Relaxed structures from a DFT study of Hf on Rh's site at the coherent twin boundary on (111) in Rh (Fm-3m)

They can include metastable forms and reference structures, such as a clean host or a free molecule. Learned potentials proposed many of the starting structures, and made any amorphous part.

A guest at one site (HfRh191), relaxed in r2SCAN:
192
Lattice="8.0634 -4.6554 0 0 9.3109 0 0 0 35.1183" pbc="T T T"
Rh 5.376 -3.104 2.183
Rh 1.344 -0.775 2.179
Rh 4.031 -0.775 2.179
Rh 6.718 -0.775 2.183
Rh 0.001 1.552 2.179
Rh 2.688 1.552 2.189
Rh 5.374 1.552 2.179
Rh 1.345 3.878 2.179
Rh 4.031 3.878 2.179
Rh 6.721 3.881 2.183
Rh 0 6.207 2.183
Rh 2.688 6.205 2.183
Rh 8.044 -1.541 4.349
Rh 5.395 3.115 4.349
Rh 2.688 7.737 4.349
Rh 6.724 -3.875 4.381
Rh 5.369 -1.55 4.381
Rh 1.345 0.776 4.382
Rh 4.031 0.776 4.382
Rh 6.715 0.781 4.381
Rh 2.688 3.103 4.382
Rh 1.342 5.425 4.381
Rh 4.034 5.425 4.381
Rh 0.007 7.761 4.381
Rh 6.718 -2.325 6.567
Rh 0.005 0.003 6.575
Rh 2.688 -0.013 6.56
Rh 5.371 0.003 6.575
Rh 8.06 0 6.567
Rh 1.333 2.334 6.56
Rh 4.043 2.334 6.56
Rh 6.721 2.331 6.567
Rh 2.688 4.65 6.575
Rh 5.379 4.655 6.567
Rh 1.346 6.98 6.567
Rh 4.03 6.98 6.567
Rh 5.376 -3.104 8.777
Rh 8.038 -3.105 8.777
Rh 4.046 -0.797 8.777
Rh 6.72 -0.776 8.777
Hf 2.688 1.552 8.777
Rh 5.401 1.55 8.777
Rh 1.333 3.902 8.777
Rh 4.043 3.902 8.777
Rh 6.719 3.879 8.777
Rh 0 6.207 8.777
Rh 2.688 6.208 8.777
Rh 1.33 8.514 8.777
Rh 6.718 -2.325 10.987
Rh 0.005 0.003 10.98
Rh 2.688 -0.013 10.995
Rh 5.371 0.003 10.98
Rh 8.06 0 10.987
Rh 1.333 2.334 10.995
Rh 4.043 2.334 10.995
Rh 6.721 2.331 10.987
Rh 2.688 4.65 10.98
Rh 5.379 4.655 10.987
Rh 1.346 6.98 10.987
Rh 4.03 6.98 10.987
Rh 6.724 -3.875 13.173
Rh 5.369 -1.55 13.173
Rh 8.044 -1.541 13.206
Rh 1.345 0.776 13.173
Rh 4.031 0.776 13.173
Rh 6.715 0.781 13.173
Rh 2.688 3.103 13.173
Rh 5.395 3.115 13.206
Rh 1.342 5.425 13.173
Rh 4.034 5.425 13.173
Rh 2.688 7.737 13.206
Rh 0.007 7.761 13.173
Rh 5.376 -3.104 15.372
Rh 1.344 -0.775 15.375
Rh 4.031 -0.775 15.375
Rh 6.718 -0.775 15.372
Rh 0.001 1.552 15.375
Rh 2.688 1.552 15.366
Rh 5.374 1.552 15.375
Rh 1.345 3.878 15.375
Rh 4.031 3.878 15.375
Rh 6.721 3.881 15.372
Rh 0 6.207 15.372
Rh 2.688 6.205 15.372
Rh 4.032 -2.329 17.568
Rh 6.719 -2.327 17.568
Rh 2.688 0.001 17.566
Rh 5.377 -0.001 17.563
Rh 1.344 2.327 17.566
Rh 4.031 2.327 17.566
Rh 6.72 2.328 17.568
Rh -0.001 4.656 17.568
Rh 2.688 4.657 17.563
Rh 5.376 4.656 17.568
Rh 8.062 4.655 17.563
Rh 1.344 6.982 17.568
Rh 6.72 -3.88 19.758
Rh 2.688 -1.552 19.76
Rh 5.376 -1.552 19.758
Rh 1.345 0.777 19.76
Rh 4.03 0.777 19.76
Rh 6.719 0.776 19.758
Rh 0 3.103 19.76
Rh 2.688 3.102 19.76
Rh 5.375 3.103 19.76
Rh 1.344 5.431 19.758
Rh 4.032 5.431 19.758
Rh 0 7.759 19.758
Rh 5.376 -3.104 21.954
Rh 1.344 -0.776 21.953
Rh 4.032 -0.776 21.953
Rh 6.719 -0.776 21.952
Rh 0 1.552 21.953
Rh 2.688 1.552 21.956
Rh 5.376 1.552 21.953
Rh 1.344 3.88 21.953
Rh 4.032 3.88 21.953
Rh 6.72 3.88 21.952
Rh 0 6.207 21.954
Rh 2.688 6.207 21.952
Rh 4.032 -2.328 24.139
Rh 6.72 -2.328 24.139
Rh 0 0 24.139
Rh 2.688 0 24.139
Rh 5.376 0 24.139
Rh 1.344 2.328 24.139
Rh 4.031 2.328 24.139
Rh 6.719 2.328 24.139
Rh 0 4.655 24.139
Rh 2.688 4.656 24.139
Rh 5.376 4.655 24.139
Rh 1.344 6.983 24.139
Rh 6.719 -3.879 26.336
Rh 2.688 -1.552 26.336
Rh 5.376 -1.552 26.336
Rh 1.344 0.776 26.336
Rh 4.031 0.776 26.336
Rh 6.72 0.776 26.336
Rh 0 3.104 26.336
Rh 2.688 3.103 26.336
Rh 5.376 3.104 26.336
Rh 1.344 5.431 26.336
Rh 4.032 5.431 26.336
Rh 0 7.759 26.336
Rh 4.032 -2.328 28.534
Rh 6.72 -2.328 28.534
Rh 0 0 28.534
Rh 2.688 0 28.534
Rh 5.376 0 28.534
Rh 1.344 2.328 28.534
Rh 4.031 2.328 28.534
Rh 6.719 2.328 28.534
Rh 0 4.655 28.534
Rh 2.688 4.656 28.534
Rh 5.376 4.655 28.534
Rh 1.344 6.983 28.534
Rh 5.376 -3.104 30.719
Rh 1.344 -0.776 30.719
Rh 4.032 -0.776 30.719
Rh 6.719 -0.776 30.721
Rh 0 1.552 30.719
Rh 2.688 1.552 30.717
Rh 5.376 1.552 30.719
Rh 1.344 3.88 30.719
Rh 4.032 3.88 30.719
Rh 6.72 3.88 30.721
Rh 0 6.207 30.719
Rh 2.688 6.207 30.721
Rh 6.72 -3.88 32.914
Rh 2.688 -1.552 32.913
Rh 5.376 -1.552 32.914
Rh 1.345 0.777 32.913
Rh 4.03 0.777 32.913
Rh 6.719 0.776 32.914
Rh 0 3.103 32.913
Rh 2.688 3.102 32.913
Rh 5.375 3.103 32.913
Rh 1.344 5.431 32.914
Rh 4.032 5.431 32.914
Rh 0 7.759 32.914
Rh 4.032 -2.329 35.105
Rh 6.719 -2.327 35.105
Rh 2.688 0.001 35.107
Rh 5.377 -0.001 35.11
Rh 1.344 2.327 35.107
Rh 4.031 2.327 35.107
Rh 6.72 2.328 35.105
Rh -0.001 4.656 35.105
Rh 2.688 4.657 35.11
Rh 5.376 4.656 35.105
Rh 8.062 4.655 35.11
Rh 1.344 6.982 35.105

A guest at one site (HfRh191), relaxed in r2SCAN:
192
Lattice="8.0634 -4.6554 0 0 9.3109 0 0 0 35.1183" pbc="T T T"
Rh 5.359 -3.094 2.156
Rh 1.343 -0.775 2.183
Rh 4.027 -0.771 2.186
Rh 6.718 -0.782 2.186
Rh 0 1.551 2.183
Rh 2.704 1.561 2.156
Rh 5.382 1.554 2.186
Rh 1.345 3.873 2.186
Rh 4.036 3.884 2.186
Rh 6.721 3.88 2.183
Rh 0 6.188 2.156
Rh 2.682 6.209 2.186
Rh 6.708 -3.873 4.363
Rh 5.371 -1.551 4.381
Rh 2.683 -1.549 4.39
Rh 1.355 0.783 4.363
Rh 4.035 0.779 4.381
Rh 6.721 0.771 4.381
Rh 0 3.098 4.39
Rh 2.692 3.105 4.381
Rh 5.381 3.107 4.39
Rh 1.342 5.427 4.381
Rh 4.029 5.435 4.381
Rh 0 7.746 4.363
Rh 4.032 -2.328 6.577
Rh 6.712 -2.315 6.576
Hf 0 0 6.614
Rh 2.703 0.001 6.576
Rh 5.376 0 6.576
Rh 1.352 2.341 6.576
Rh 4.031 2.328 6.577
Rh 6.712 2.314 6.576
Rh 0 4.656 6.577
Rh 2.688 4.655 6.576
Rh 5.361 4.656 6.576
Rh 1.351 6.97 6.576
Rh 5.38 -3.106 8.78
Rh 1.378 -0.795 8.809
Rh 4.037 -0.775 8.784
Rh 6.716 -0.772 8.784
Rh 2.684 1.549 8.78
Rh 5.374 1.547 8.784
Rh 0 1.591 8.809
Rh 1.347 3.884 8.784
Rh 4.027 3.88 8.784
Rh 6.686 3.86 8.809
Rh 0 6.212 8.78
Rh 2.69 6.202 8.784
Rh 4.03 -2.326 10.988
Rh 6.712 -2.328 10.996
Rh 0 0 10.98
Rh 2.692 0.007 10.996
Rh 5.376 0 10.99
Rh 1.352 2.328 10.996
Rh 4.034 2.329 10.988
Rh 6.724 2.321 10.996
Rh 0 4.653 10.988
Rh 2.688 4.655 10.99
Rh 5.372 4.662 10.996
Rh 1.34 6.976 10.996
Rh 6.72 -3.88 13.174
Rh 2.688 -1.552 13.177
Rh 5.374 -1.551 13.177
Rh 1.343 0.776 13.174
Rh 4.034 0.777 13.177
Rh 6.72 0.774 13.177
Rh 0 3.104 13.177
Rh 2.69 3.105 13.177
Rh 5.376 3.104 13.177
Rh 1.344 5.429 13.177
Rh 4.03 5.433 13.177
Rh 0 7.76 13.174
Rh 5.376 -3.104 15.37
Rh 1.344 -0.776 15.37
Rh 4.032 -0.776 15.37
Rh 6.719 -0.776 15.37
Rh 0 1.551 15.37
Rh 2.688 1.552 15.37
Rh 5.376 1.552 15.37
Rh 1.344 3.88 15.37
Rh 4.032 3.88 15.37
Rh 6.72 3.88 15.37
Rh 0 6.207 15.37
Rh 2.688 6.207 15.37
Rh 4.032 -2.328 17.563
Rh 6.72 -2.328 17.564
Rh 0 0 17.563
Rh 2.687 0 17.564
Rh 5.376 0 17.563
Rh 1.344 2.327 17.564
Rh 4.032 2.328 17.563
Rh 6.72 2.328 17.564
Rh 0 4.655 17.563
Rh 2.688 4.655 17.563
Rh 5.376 4.656 17.564
Rh 1.344 6.983 17.564
Rh 6.72 -3.88 19.757
Rh 2.688 -1.552 19.756
Rh 5.376 -1.552 19.756
Rh 1.344 0.776 19.757
Rh 4.032 0.776 19.756
Rh 6.719 0.776 19.756
Rh 0 3.104 19.756
Rh 2.688 3.104 19.756
Rh 5.376 3.104 19.756
Rh 1.344 5.431 19.756
Rh 4.032 5.431 19.756
Rh 0 7.759 19.757
Rh 5.376 -3.104 21.951
Rh 1.344 -0.776 21.951
Rh 4.032 -0.776 21.951
Rh 6.72 -0.776 21.951
Rh 0 1.552 21.951
Rh 2.688 1.552 21.951
Rh 5.375 1.552 21.951
Rh 1.344 3.88 21.951
Rh 4.032 3.879 21.951
Rh 6.72 3.88 21.951
Rh 0 6.207 21.951
Rh 2.688 6.207 21.951
Rh 4.032 -2.328 24.136
Rh 6.72 -2.328 24.136
Rh 0 0 24.136
Rh 2.688 0 24.136
Rh 5.376 0 24.136
Rh 1.344 2.328 24.136
Rh 4.032 2.328 24.136
Rh 6.719 2.328 24.136
Rh 0 4.655 24.136
Rh 2.688 4.655 24.136
Rh 5.376 4.655 24.136
Rh 1.344 6.983 24.136
Rh 6.72 -3.88 26.334
Rh 2.688 -1.552 26.334
Rh 5.376 -1.552 26.334
Rh 1.343 0.776 26.334
Rh 4.032 0.776 26.334
Rh 6.72 0.776 26.334
Rh 0 3.104 26.334
Rh 2.688 3.104 26.334
Rh 5.375 3.104 26.334
Rh 1.344 5.431 26.334
Rh 4.032 5.431 26.334
Rh 0 7.76 26.334
Rh 4.031 -2.327 28.533
Rh 6.719 -2.327 28.532
Rh 0 0 28.531
Rh 2.688 0 28.532
Rh 5.376 0 28.532
Rh 1.344 2.328 28.532
Rh 4.032 2.328 28.533
Rh 6.719 2.327 28.532
Rh 0 4.655 28.533
Rh 2.688 4.655 28.532
Rh 5.375 4.655 28.532
Rh 1.344 6.983 28.532
Rh 5.376 -3.104 30.717
Rh 1.343 -0.775 30.716
Rh 4.031 -0.776 30.718
Rh 6.72 -0.776 30.718
Rh 0 1.551 30.716
Rh 2.687 1.552 30.717
Rh 5.376 1.552 30.718
Rh 1.344 3.879 30.718
Rh 4.032 3.88 30.718
Rh 6.721 3.88 30.716
Rh 0 6.208 30.717
Rh 2.688 6.208 30.718
Rh 6.72 -3.88 32.912
Rh 2.689 -1.552 32.915
Rh 5.375 -1.551 32.911
Rh 1.344 0.776 32.912
Rh 4.032 0.777 32.911
Rh 6.72 0.775 32.911
Rh 0 3.105 32.915
Rh 2.689 3.104 32.911
Rh 5.374 3.103 32.915
Rh 1.344 5.43 32.911
Rh 4.031 5.432 32.911
Rh 0 7.759 32.912
Rh 4.031 -2.327 35.107
Rh 6.72 -2.328 35.102
Rh 0 0 35.109
Rh 2.687 -0.001 35.102
Rh 5.376 0 35.107
Rh 1.343 2.328 35.102
Rh 4.033 2.328 35.107
Rh 6.719 2.328 35.102
Rh 0 4.654 35.107
Rh 2.688 4.655 35.107
Rh 5.376 4.655 35.102
Rh 1.344 6.984 35.102

A guest at one site (HfRh191), relaxed in r2SCAN:
192
Lattice="8.0634 -4.6554 0 0 9.3109 0 0 0 35.1183" pbc="T T T"
Rh 5.372 -3.1 2.186
Rh 8.049 -3.096 2.161
Rh 4.027 -0.773 2.193
Rh 6.715 -0.775 2.186
Rh 2.702 1.56 2.161
Rh 5.379 1.556 2.186
Rh 1.344 3.874 2.193
Rh 4.037 3.881 2.186
Rh 6.725 3.883 2.193
Rh 0.002 6.202 2.186
Rh 2.686 6.202 2.186
Rh 1.344 8.519 2.161
Rh 5.375 -1.552 4.39
Rh 8.055 -1.537 4.39
Hf 1.344 0.776 4.383
Rh 4.049 0.776 4.39
Rh 6.72 0.776 4.389
Rh 2.697 3.118 4.39
Rh 5.376 3.104 4.39
Rh 8.055 3.089 4.39
Rh 1.344 5.431 4.39
Rh 4.032 5.431 4.389
Rh 6.703 5.432 4.39
Rh 2.696 7.744 4.39
Rh 4.036 -2.328 6.584
Rh 6.724 -2.33 6.577
Rh 2.696 -0.005 6.607
Rh 5.378 -0.004 6.584
Rh 1.344 2.337 6.607
Rh 4.027 2.325 6.577
Rh 6.715 2.327 6.584
Rh 0.002 4.66 6.584
Rh 2.686 4.66 6.584
Rh 5.373 4.652 6.584
Rh 8.055 4.651 6.607
Rh 1.344 6.988 6.577
Rh 8.062 -3.103 8.79
Rh 4.047 -0.785 8.818
Rh 6.725 -0.776 8.784
Rh 5.373 1.547 8.784
Rh 2.69 1.553 8.79
Rh 8.061 1.557 8.784
Rh 1.344 3.897 8.818
Rh 4.026 3.879 8.784
Rh 6.704 3.871 8.818
Rh 2.69 6.212 8.784
Rh 5.379 6.203 8.784
Rh 1.344 8.533 8.79
Rh 4.034 -2.329 10.991
Rh 6.72 -2.328 10.989
Rh 0 0 10.987
Rh 2.688 0 10.987
Rh 5.378 -0.001 10.991
Rh 1.344 2.328 10.987
Rh 4.032 2.328 10.989
Rh 6.717 2.326 10.991
Rh 0 4.658 10.991
Rh 2.688 4.658 10.991
Rh 5.373 4.654 10.991
Rh 1.344 6.983 10.989
Rh 6.72 -3.879 13.175
Rh 2.687 -1.552 13.175
Rh 5.375 -1.552 13.176
Rh 1.344 0.776 13.172
Rh 4.031 0.776 13.175
Rh 6.72 0.776 13.172
Rh 0 3.103 13.175
Rh 2.688 3.103 13.175
Rh 5.376 3.104 13.176
Rh 1.344 5.431 13.176
Rh 4.032 5.431 13.172
Rh 0.001 7.759 13.175
Rh 5.376 -3.104 15.369
Rh 1.344 -0.776 15.369
Rh 4.032 -0.776 15.369
Rh 6.72 -0.776 15.369
Rh 0 1.552 15.369
Rh 2.688 1.552 15.369
Rh 5.375 1.552 15.369
Rh 1.344 3.88 15.369
Rh 4.032 3.879 15.369
Rh 6.719 3.879 15.369
Rh 0 6.208 15.369
Rh 2.687 6.208 15.369
Rh 4.032 -2.328 17.562
Rh 6.72 -2.328 17.562
Rh 0 0 17.562
Rh 2.688 0 17.562
Rh 5.376 0 17.562
Rh 1.344 2.328 17.562
Rh 4.031 2.328 17.562
Rh 6.719 2.328 17.562
Rh 0 4.656 17.562
Rh 2.688 4.656 17.562
Rh 5.376 4.655 17.562
Rh 1.344 6.983 17.562
Rh 6.72 -3.879 19.755
Rh 2.688 -1.552 19.755
Rh 5.376 -1.552 19.755
Rh 1.344 0.776 19.756
Rh 4.032 0.776 19.755
Rh 6.72 0.776 19.755
Rh 0 3.104 19.755
Rh 2.688 3.104 19.755
Rh 5.376 3.104 19.755
Rh 1.344 5.431 19.755
Rh 4.032 5.431 19.755
Rh 0 7.759 19.755
Rh 5.376 -3.104 21.949
Rh 1.344 -0.776 21.949
Rh 4.032 -0.776 21.949
Rh 6.72 -0.776 21.949
Rh 0 1.552 21.949
Rh 2.688 1.552 21.949
Rh 5.376 1.552 21.949
Rh 1.344 3.88 21.949
Rh 4.032 3.879 21.949
Rh 6.719 3.879 21.949
Rh 0 6.207 21.949
Rh 2.688 6.207 21.949
Rh 4.032 -2.328 24.134
Rh 6.719 -2.327 24.133
Rh 0 0 24.134
Rh 2.688 0 24.134
Rh 5.376 0 24.134
Rh 1.344 2.327 24.134
Rh 4.032 2.328 24.133
Rh 6.719 2.328 24.134
Rh 0 4.656 24.134
Rh 2.688 4.656 24.134
Rh 5.375 4.655 24.134
Rh 1.344 6.983 24.133
Rh 6.72 -3.879 26.331
Rh 2.688 -1.552 26.331
Rh 5.375 -1.552 26.333
Rh 1.344 0.776 26.33
Rh 4.032 0.776 26.331
Rh 6.72 0.776 26.331
Rh 0 3.104 26.331
Rh 2.688 3.104 26.331
Rh 5.376 3.104 26.333
Rh 1.344 5.431 26.333
Rh 4.032 5.431 26.331
Rh 0 7.759 26.331
Rh 4.032 -2.327 28.53
Rh 6.72 -2.328 28.529
Rh 0.001 0.001 28.528
Rh 2.687 0.001 28.528
Rh 5.375 0 28.53
Rh 1.344 2.327 28.528
Rh 4.031 2.328 28.529
Rh 6.72 2.328 28.53
Rh 0 4.655 28.53
Rh 2.688 4.655 28.53
Rh 5.376 4.655 28.53
Rh 1.344 6.983 28.529
Rh 5.375 -3.103 30.713
Rh 1.344 -0.776 30.714
Rh 4.033 -0.776 30.718
Rh 6.719 -0.776 30.713
Rh 0 1.552 30.714
Rh 2.688 1.552 30.714
Rh 5.376 1.552 30.713
Rh 1.344 3.881 30.718
Rh 4.033 3.88 30.713
Rh 6.719 3.879 30.718
Rh 0 6.206 30.713
Rh 2.688 6.206 30.713
Rh 6.72 -3.88 32.905
Rh 2.688 -1.551 32.905
Rh 5.374 -1.551 32.91
Rh 1.344 0.776 32.913
Rh 4.031 0.776 32.905
Rh 6.72 0.776 32.911
Rh 0 3.103 32.905
Rh 2.687 3.103 32.905
Rh 5.377 3.105 32.91
Rh 1.344 5.429 32.91
Rh 4.032 5.431 32.911
Rh 0 7.759 32.905
Rh 6.702 -2.317 35.076
Rh 0 0 35.103
Rh 2.687 0 35.103
Rh 5.371 0.005 35.109
Rh 8.062 -0.006 35.109
Rh 1.344 2.327 35.103
Rh 4.049 2.338 35.076
Rh 6.726 2.329 35.109
Rh 2.689 4.649 35.109
Rh 5.38 4.66 35.109
Rh 1.344 6.963 35.076
Rh 4.025 6.985 35.109

A guest at one site (HfRh191), relaxed in r2SCAN:
192
Lattice="8.0634 -4.6554 0 0 9.3109 0 0 0 35.1183" pbc="T T T"
Rh 0.005 0.003 -0.002
Rh 5.37 0.003 -0.002
Rh 2.688 4.649 -0.002
Rh 5.376 -3.104 2.193
Rh 8.047 -3.104 2.193
Rh 4.04 -0.79 2.193
Rh 6.72 -0.776 2.194
Hf 2.688 1.552 2.191
Rh 5.392 1.551 2.193
Rh 1.336 3.894 2.193
Rh 4.04 3.894 2.193
Rh 6.72 3.88 2.194
Rh 0 6.207 2.193
Rh 2.688 6.207 2.194
Rh 1.335 8.521 2.193
Rh 5.38 -1.553 4.397
Rh 2.688 -1.546 4.389
Rh 1.33 0.768 4.419
Rh 4.045 0.768 4.419
Rh 6.722 0.773 4.397
Rh 0.005 3.101 4.389
Rh 2.688 3.119 4.419
Rh 5.37 3.101 4.389
Rh 8.059 3.103 4.397
Rh 1.345 5.435 4.397
Rh 4.03 5.435 4.397
Rh 6.717 5.428 4.397
Rh 4.033 -2.321 6.584
Rh 6.725 -2.332 6.584
Rh 2.688 0.001 6.59
Rh 5.394 -0.011 6.616
Rh 1.345 2.327 6.59
Rh 4.031 2.327 6.59
Rh 6.715 2.323 6.584
Rh 8.045 4.645 6.616
Rh 0.007 4.654 6.584
Rh 2.688 4.677 6.616
Rh 5.369 4.654 6.584
Rh 1.342 6.99 6.584
Rh 5.376 -3.104 8.786
Rh 1.344 -0.776 8.792
Rh 4.032 -0.776 8.792
Rh 6.719 -0.775 8.787
Rh -0.001 1.552 8.792
Rh 2.688 1.552 8.785
Rh 5.376 1.552 8.792
Rh 1.343 3.88 8.792
Rh 4.032 3.88 8.792
Rh 6.72 3.88 8.787
Rh 0 6.207 8.786
Rh 2.688 6.206 8.787
Rh 6.719 -2.326 10.986
Rh 0 0 10.989
Rh 2.688 0.001 10.987
Rh 5.376 0 10.989
Rh 8.062 0 10.986
Rh 1.344 2.327 10.987
Rh 4.031 2.327 10.987
Rh 6.72 2.329 10.986
Rh 2.688 4.655 10.989
Rh 5.377 4.655 10.986
Rh 1.345 6.982 10.986
Rh 4.031 6.982 10.986
Rh 6.719 -3.88 13.173
Rh 2.688 -1.552 13.171
Rh 5.376 -1.552 13.173
Rh 1.344 0.776 13.173
Rh 4.032 0.776 13.173
Rh 6.72 0.776 13.173
Rh 0 3.104 13.171
Rh 2.688 3.104 13.173
Rh 5.376 3.104 13.171
Rh 1.344 5.432 13.173
Rh 4.032 5.432 13.173
Rh 0 7.759 13.173
Rh 5.376 -3.104 15.367
Rh 1.344 -0.776 15.366
Rh 4.032 -0.776 15.366
Rh 6.719 -0.776 15.366
Rh 0 1.552 15.366
Rh 2.688 1.552 15.366
Rh 5.376 1.552 15.366
Rh 1.344 3.879 15.366
Rh 4.032 3.879 15.366
Rh 6.72 3.88 15.366
Rh 0 6.207 15.367
Rh 2.688 6.207 15.366
Rh 4.031 -2.328 17.559
Rh 6.72 -2.328 17.559
Rh 0 0 17.56
Rh 2.688 0 17.559
Rh 5.376 0 17.56
Rh 1.344 2.328 17.559
Rh 4.032 2.328 17.559
Rh 6.719 2.328 17.559
Rh 0 4.655 17.559
Rh 2.688 4.656 17.56
Rh 5.376 4.655 17.559
Rh 1.344 6.983 17.559
Rh 6.72 -3.88 19.752
Rh 2.688 -1.552 19.753
Rh 5.376 -1.552 19.752
Rh 1.344 0.776 19.752
Rh 4.032 0.776 19.752
Rh 6.719 0.776 19.752
Rh 0 3.104 19.753
Rh 2.688 3.104 19.752
Rh 5.376 3.104 19.753
Rh 1.344 5.431 19.752
Rh 4.032 5.431 19.752
Rh 0 7.759 19.752
Rh 5.376 -3.104 21.947
Rh 1.344 -0.776 21.947
Rh 4.032 -0.776 21.947
Rh 6.719 -0.776 21.947
Rh 0 1.552 21.947
Rh 2.688 1.552 21.946
Rh 5.376 1.552 21.947
Rh 1.344 3.879 21.947
Rh 4.032 3.879 21.947
Rh 6.72 3.88 21.947
Rh 0 6.207 21.947
Rh 2.688 6.207 21.947
Rh 4.032 -2.328 24.132
Rh 6.72 -2.328 24.132
Rh 0 0 24.132
Rh 2.688 0 24.131
Rh 5.376 0 24.132
Rh 1.344 2.328 24.131
Rh 4.032 2.328 24.131
Rh 6.719 2.328 24.132
Rh 0 4.655 24.132
Rh 2.688 4.656 24.132
Rh 5.376 4.655 24.132
Rh 1.344 6.983 24.132
Rh 6.72 -3.879 26.33
Rh 2.688 -1.551 26.329
Rh 5.375 -1.552 26.33
Rh 1.345 0.776 26.328
Rh 4.031 0.776 26.328
Rh 6.719 0.776 26.33
Rh 0.001 3.103 26.329
Rh 2.688 3.102 26.328
Rh 5.375 3.103 26.329
Rh 1.344 5.431 26.33
Rh 4.032 5.431 26.33
Rh 0 7.759 26.33
Rh 6.719 -2.327 28.526
Rh 2.688 0.001 28.527
Rh 5.377 -0.001 28.53
Rh 8.063 0 28.526
Rh 1.344 2.327 28.527
Rh 4.031 2.327 28.527
Rh 6.72 2.328 28.526
Rh 2.688 4.657 28.53
Rh 5.376 4.656 28.526
Rh 8.062 4.654 28.53
Rh 1.344 6.982 28.526
Rh 4.032 6.982 28.526
Rh 5.376 -3.104 30.714
Rh 1.344 -0.776 30.709
Rh 4.032 -0.776 30.709
Rh 6.718 -0.775 30.714
Rh 0 1.552 30.709
Rh 2.688 1.552 30.716
Rh 5.375 1.552 30.709
Rh 1.344 3.879 30.709
Rh 4.031 3.879 30.709
Rh 6.721 3.88 30.714
Rh 0 6.207 30.714
Rh 2.688 6.206 30.714
Rh 6.724 -3.875 32.913
Rh 5.369 -1.55 32.913
Rh 8.046 -1.542 32.882
Rh 1.344 0.776 32.908
Rh 4.031 0.776 32.908
Rh 6.715 0.781 32.913
Rh 2.688 3.103 32.908
Rh 5.393 3.114 32.882
Rh 1.342 5.425 32.913
Rh 4.033 5.425 32.913
Rh 2.688 7.739 32.882
Rh 0.006 7.761 32.913
Rh 6.716 -2.324 35.108
Rh 2.688 -0.016 35.085
Rh 8.059 0.001 35.108
Rh 1.33 2.336 35.085
Rh 4.045 2.336 35.085
Rh 6.723 2.331 35.108
Rh 5.38 4.656 35.108
Rh 1.346 6.978 35.108
Rh 4.03 6.978 35.108
